Relaxed crystal structures

Sc3CoNi2Sb3 (Imm2), relaxed in r2SCAN:
{"group": "Imm2", "cell": {"a": 4.296, "b": 12.882, "c": 6.078}, "sites": [["Co", "2a", 0, 0, 0], ["Ni", "4d", 0, 0.3331, -0.0027], ["Sc", "4d", 0, 0.1654, 0.2467], ["Sc", "2b", 0, 0.5, 0.2501], ["Sb", "4d", 0, 0.1653, 0.7496], ["Sb", "2b", 0, 0.5, 0.7441]]}

Sc3CoNi2Bi3 (Imm2), relaxed in r2SCAN:
{"group": "Imm2", "cell": {"a": 4.396, "b": 13.189, "c": 6.227}, "sites": [["Co", "2a", 0, 0, 0], ["Ni", "4d", 0, 0.3328, -0.0014], ["Sc", "4d", 0, 0.1664, 0.2491], ["Sc", "2b", 0, 0.5, 0.2492], ["Bi", "4d", 0, 0.1658, 0.7502], ["Bi", "2b", 0, 0.5, 0.7472]]}

Sc3CoNi2Sb3 (I-4m2), relaxed in r2SCAN:
{"group": "I-4m2", "cell": {"a": 4.302, "c": 18.247}, "sites": [["Co", "2a", 0, 0, 0], ["Ni", "4e", 0, 0, 0.3324], ["Sc", "4f", 0, 0.5, 0.0828], ["Sc", "2d", 0, 0.5, 0.75], ["Sb", "4f", 0, 0.5, 0.5823], ["Sb", "2c", 0, 0.5, 0.25]]}

Sc3CoNi2Sb3 (P3m1), relaxed in r2SCAN:
{"group": "P3m1", "cell": {"a": 4.295, "c": 10.53}, "sites": [["Sc", "1a", 0, 0, 0.001], ["Sc", "1c", "2/3", "1/3", 0.33], ["Sc", "1b", "1/3", "2/3", 0.6646], ["Co", "1a", 0, 0, 0.2469], ["Ni", "1c", "2/3", "1/3", 0.5834], ["Ni", "1b", "1/3", "2/3", 0.9145], ["Sb", "1a", 0, 0, 0.4959], ["Sb", "1b", "1/3", "2/3", 0.1666], ["Sb", "1c", "2/3", "1/3", 0.8326]]}

Sc3CoNi2Sb3 (I-4m2), relaxed in PBE:
{"group": "I-4m2", "cell": {"a": 4.323, "c": 18.35}, "sites": [["Co", "2a", 0, 0, 0], ["Ni", "4e", 0, 0, 0.3326], ["Sc", "4f", 0, 0.5, 0.0822], ["Sc", "2d", 0, 0.5, 0.75], ["Sb", "4f", 0, 0.5, 0.5821], ["Sb", "2c", 0, 0.5, 0.25]]}
